Relaxed structures from a DFT study of Os on Cu's site at the coherent twin boundary on (111) in Cu (Fm-3m)

They can include metastable forms and reference structures, such as a clean host or a free molecule. Learned potentials proposed many of the starting structures, and made any amorphous part.

A guest at one site (Cu191Os), relaxed in r2SCAN:
192
Lattice="7.5852 -4.3793 0 0 8.7586 0 0 0 33.0426" pbc="T T T"
Cu 5.055 -2.919 2.066
Cu 1.277 -0.737 2.084
Cu 3.799 -0.733 2.065
Cu 6.32 -0.722 2.065
Cu 0 1.475 2.084
Cu 2.53 1.461 2.066
Cu 5.05 1.455 2.065
Cu 3.786 3.646 2.065
Cu 6.308 3.642 2.084
Cu 1.265 3.657 2.065
Cu 0 5.837 2.066
Cu 2.535 5.835 2.065
Cu 6.321 -3.649 4.138
Cu 2.534 -1.463 4.135
Cu 5.061 -1.461 4.13
Cu 1.264 0.73 4.138
Cu 3.789 0.727 4.13
Cu 6.32 0.734 4.13
Cu 0 2.926 4.135
Cu 2.525 2.918 4.13
Cu 5.051 2.916 4.135
Cu 1.265 5.113 4.13
Cu 3.796 5.107 4.13
Cu 0 7.299 4.138
Cu 3.795 -2.191 6.197
Cu 6.321 -2.189 6.194
Cu 0 0 6.201
Cu 2.529 -0.001 6.194
Cu 5.057 0 6.191
Cu 1.264 2.19 6.194
Cu 3.79 2.188 6.197
Cu 6.32 2.19 6.194
Cu 0 4.382 6.197
Cu 2.528 4.379 6.191
Cu 5.057 4.379 6.194
Cu 1.265 6.569 6.194
Cu 5.058 -2.92 8.263
Cu 1.265 -0.73 8.264
Cu 3.792 -0.729 8.261
Cu 6.32 -0.73 8.261
Cu 0 1.461 8.264
Cu 2.527 1.459 8.263
Cu 5.058 1.46 8.261
Cu 1.265 3.649 8.261
Cu 6.32 3.649 8.264
Cu 3.793 3.65 8.261
Cu 0 5.84 8.263
Cu 2.528 5.839 8.261
Cu 3.792 -2.189 10.328
Cu 6.322 -2.19 10.331
Cu 0 0 10.328
Cu 2.528 0 10.331
Cu 5.057 0 10.328
Cu 1.264 2.189 10.331
Cu 3.793 2.19 10.328
Cu 6.321 2.19 10.331
Cu 0 4.379 10.328
Cu 2.528 4.379 10.328
Cu 5.057 4.379 10.331
Cu 1.264 6.57 10.331
Cu 6.321 -3.65 12.391
Cu 2.529 -1.46 12.393
Cu 5.057 -1.459 12.39
Cu 1.264 0.73 12.391
Cu 3.793 0.73 12.39
Cu 6.321 0.73 12.39
Cu 0 2.92 12.393
Cu 2.528 2.92 12.39
Cu 5.056 2.919 12.393
Cu 1.265 5.109 12.39
Cu 3.792 5.109 12.39
Cu 0 7.299 12.391
Cu 5.058 -2.92 14.453
Cu 1.264 -0.73 14.454
Cu 3.793 -0.729 14.454
Cu 6.32 -0.73 14.454
Cu 0 1.46 14.454
Cu 2.528 1.459 14.453
Cu 5.057 1.459 14.454
Cu 1.265 3.65 14.454
Cu 6.321 3.649 14.454
Cu 3.792 3.65 14.454
Cu 0 5.84 14.453
Cu 2.528 5.838 14.454
Cu 3.793 -2.19 16.516
Cu 6.321 -2.189 16.516
Cu 0 0 16.516
Cu 2.529 0 16.516
Cu 5.057 0 16.516
Cu 1.264 2.19 16.516
Cu 3.793 2.19 16.516
Cu 6.321 2.189 16.516
Cu 0 4.379 16.516
Cu 2.528 4.379 16.516
Cu 5.056 4.379 16.516
Cu 1.264 6.568 16.516
Cu 6.321 -3.649 18.578
Cu 2.528 -1.459 18.579
Cu 5.057 -1.459 18.578
Cu 1.264 0.73 18.578
Cu 3.793 0.729 18.578
Cu 6.32 0.73 18.578
Cu 0 2.919 18.579
Cu 2.528 2.92 18.578
Cu 5.058 2.92 18.579
Cu 1.265 5.109 18.578
Cu 3.792 5.109 18.578
Cu 0 7.298 18.578
Cu 5.056 -2.919 20.639
Cu 1.264 -0.73 20.641
Cu 3.793 -0.73 20.641
Cu 6.321 -0.73 20.641
Cu 0 1.459 20.641
Cu 2.529 1.46 20.639
Cu 5.057 1.459 20.641
Cu 1.265 3.65 20.641
Cu 3.792 3.65 20.641
Cu 6.321 3.65 20.641
Cu 0 5.839 20.639
Cu 2.528 5.839 20.641
Cu 3.793 -2.19 22.704
Cu 6.321 -2.19 22.7
Cu 0 0 22.703
Cu 2.528 0 22.7
Cu 5.057 0 22.703
Cu 1.264 2.189 22.7
Cu 3.792 2.189 22.704
Cu 6.322 2.19 22.7
Cu 0 4.38 22.704
Cu 2.528 4.379 22.703
Cu 5.057 4.38 22.7
Cu 1.264 6.569 22.7
Cu 6.32 -3.649 24.768
Cu 2.527 -1.459 24.768
Cu 5.058 -1.46 24.77
Cu 1.265 0.73 24.768
Cu 3.792 0.729 24.77
Cu 6.32 0.73 24.77
Cu 0 2.918 24.768
Cu 2.528 2.92 24.77
Cu 5.058 2.92 24.768
Cu 1.265 5.11 24.77
Cu 3.793 5.108 24.77
Cu 0 7.298 24.768
Cu 3.79 -2.188 26.835
Cu 6.32 -2.19 26.837
Cu 0 0 26.831
Cu 2.529 0.001 26.837
Cu 5.057 0 26.841
Cu 1.265 2.189 26.837
Cu 3.795 2.191 26.835
Cu 6.321 2.189 26.837
Cu 0 4.376 26.835
Cu 2.528 4.379 26.841
Cu 5.057 4.38 26.837
Cu 1.264 6.568 26.837
Cu 5.051 -2.916 28.896
Cu 1.264 -0.73 28.894
Cu 3.789 -0.727 28.901
Cu 6.32 -0.734 28.901
Cu 0 1.46 28.894
Cu 2.534 1.463 28.896
Cu 5.061 1.461 28.901
Cu 1.265 3.645 28.901
Cu 6.321 3.649 28.894
Cu 3.796 3.652 28.901
Cu 0 5.833 28.896
Cu 2.525 5.841 28.901
Cu 6.308 -3.642 30.948
Cu 1.277 0.737 30.948
Cu 0 7.284 30.948
Cu 2.53 -1.461 30.966
Cu 5.05 -1.455 30.966
Cu 3.799 0.733 30.966
Cu 6.32 0.722 30.966
Cu 0 2.921 30.966
Cu 2.535 2.924 30.966
Cu 5.055 2.919 30.966
Cu 1.265 5.102 30.966
Cu 3.786 5.113 30.966
Cu 3.793 -2.19 33.037
Cu 6.308 -2.168 33.037
Os 0 0 33.037
Cu 2.553 0 33.037
Cu 5.057 0 33.037
Cu 1.277 2.211 33.037
Cu 3.793 2.19 33.037
Cu 6.308 2.168 33.037
Cu 0 4.379 33.037
Cu 2.528 4.379 33.037
Cu 5.032 4.379 33.037
Cu 1.277 6.547 33.037
